Relaxed crystal structures

ZrOsAs (P-62m), relaxed in r2SCAN:
{"group": "P-62m", "cell": {"a": 6.571, "c": 3.98}, "sites": [["Zr", "3f", 0.4194, 0, 0], ["Os", "3g", 0.7552, 0, 0.5], ["As", "1a", 0, 0, 0], ["As", "2d", "1/3", "2/3", 0.5]]}

Zr3Ru3SiAs2 (P-62m), relaxed in r2SCAN:
{"group": "P-62m", "cell": {"a": 6.636, "c": 3.815}, "sites": [["Zr", "3f", 0.415, 0, 0], ["Ru", "3g", 0.7606, 0, 0.5], ["Si", "1a", 0, 0, 0], ["As", "2d", "1/3", "2/3", 0.5]]}

ScRuAs (P-62m), relaxed in r2SCAN:
{"group": "P-62m", "cell": {"a": 6.694, "c": 3.745}, "sites": [["Sc", "3f", 0.4092, 0, 0], ["Ru", "3g", 0.7565, 0, 0.5], ["As", "1a", 0, 0, 0], ["As", "2d", "1/3", "2/3", 0.5]]}

Sc3Ru3SiAs2 (P-62m), relaxed in r2SCAN:
{"group": "P-62m", "cell": {"a": 6.748, "c": 3.612}, "sites": [["Sc", "3f", 0.4047, 0, 0], ["Ru", "3g", 0.7583, 0, 0.5], ["Si", "1a", 0, 0, 0], ["As", "2d", "1/3", "2/3", 0.5]]}

Sc3Ru3BAs2 (P-62m), relaxed in r2SCAN:
{"group": "P-62m", "cell": {"a": 6.709, "c": 3.432}, "sites": [["Sc", "3f", 0.3838, 0, 0], ["Ru", "3g", 0.7677, 0, 0.5], ["B", "1a", 0, 0, 0], ["As", "2d", "1/3", "2/3", 0.5]]}

Sc3Ru3GeAs2 (P-62m), relaxed in r2SCAN:
{"group": "P-62m", "cell": {"a": 6.749, "c": 3.682}, "sites": [["Sc", "3f", 0.4083, 0, 0], ["Ru", "3g", 0.7541, 0, 0.5], ["Ge", "1a", 0, 0, 0], ["As", "2d", "1/3", "2/3", 0.5]]}

Y3Ru3SiAs2 (P-62m), relaxed in r2SCAN:
{"group": "P-62m", "cell": {"a": 7.032, "c": 3.774}, "sites": [["Y", "3f", 0.4034, 0, 0], ["Ru", "3g", 0.7671, 0, 0.5], ["Si", "1a", 0, 0, 0], ["As", "2d", "1/3", "2/3", 0.5]]}

Lu3Ru3SiAs2 (P-62m), relaxed in r2SCAN:
{"group": "P-62m", "cell": {"a": 6.903, "c": 3.708}, "sites": [["Lu", "3f", 0.403, 0, 0], ["Ru", "3g", 0.7627, 0, 0.5], ["Si", "1a", 0, 0, 0], ["As", "2d", "1/3", "2/3", 0.5]]}

Ca3Rh3SiAs2 (P-62m), relaxed in r2SCAN:
{"group": "P-62m", "cell": {"a": 6.952, "c": 3.914}, "sites": [["Ca", "3f", 0.4189, 0, 0], ["Rh", "3g", 0.7743, 0, 0.5], ["Si", "1a", 0, 0, 0], ["As", "2d", "1/3", "2/3", 0.5]]}

Sc3Fe3SiAs2 (P-62m), relaxed in r2SCAN:
{"group": "P-62m", "cell": {"a": 6.613, "c": 3.69}, "sites": [["Sc", "3f", 0.4082, 0, 0], ["Fe", "3g", 0.7664, 0, 0.5], ["Si", "1a", 0, 0, 0], ["As", "2d", "1/3", "2/3", 0.5]]}

Y3Ru3GeAs2 (P-62m), relaxed in r2SCAN:
{"group": "P-62m", "cell": {"a": 7.025, "c": 3.838}, "sites": [["Y", "3f", 0.4062, 0, 0], ["Ru", "3g", 0.7629, 0, 0.5], ["Ge", "1a", 0, 0, 0], ["As", "2d", "1/3", "2/3", 0.5]]}

Lu3Ru3GeAs2 (P-62m), relaxed in r2SCAN:
{"group": "P-62m", "cell": {"a": 6.908, "c": 3.766}, "sites": [["Lu", "3f", 0.4066, 0, 0], ["Ru", "3g", 0.7588, 0, 0.5], ["Ge", "1a", 0, 0, 0], ["As", "2d", "1/3", "2/3", 0.5]]}

Lu3Ru3GeAs2 (P-6), relaxed in r2SCAN:
{"group": "P-6", "cell": {"a": 6.924, "c": 3.759}, "sites": [["Lu", "3j", 0.4075, 0.0007, 0], ["Ru", "3k", 0.7594, -0.0014, 0.5], ["As", "1a", 0, 0, 0], ["As", "1d", "1/3", "2/3", 0.5], ["Ge", "1f", "2/3", "1/3", 0.5]]}

Lu3Ru3GeAs2 (P3m1), relaxed in r2SCAN:
{"group": "P3m1", "cell": {"a": 4.151, "c": 12.744}, "sites": [["Ge", "1a", 0, 0, 0], ["As", "1c", "2/3", "1/3", 0.3295], ["As", "1b", "1/3", "2/3", 0.6617], ["Ru", "1a", 0, 0, 0.2999], ["Ru", "1c", "2/3", "1/3", 0.6331], ["Ru", "1b", "1/3", "2/3", 0.9673], ["Lu", "1a", 0, 0, 0.5134], ["Lu", "1c", "2/3", "1/3", 0.8457], ["Lu", "1b", "1/3", "2/3", 0.1801]]}

Lu3Pd3GeAs2 (P3m1), no spin, relaxed in r2SCAN:
{"group": "P3m1", "cell": {"a": 4.417, "c": 10.925}, "sites": [["Ge", "1a", 0, 0, 0], ["As", "1c", "2/3", "1/3", 0.3337], ["As", "1b", "1/3", "2/3", 0.6654], ["Pd", "1a", 0, 0, 0.2471], ["Pd", "1c", "2/3", "1/3", 0.581], ["Pd", "1b", "1/3", "2/3", 0.9192], ["Lu", "1a", 0, 0, 0.4969], ["Lu", "1c", "2/3", "1/3", 0.8303], ["Lu", "1b", "1/3", "2/3", 0.1663]]}
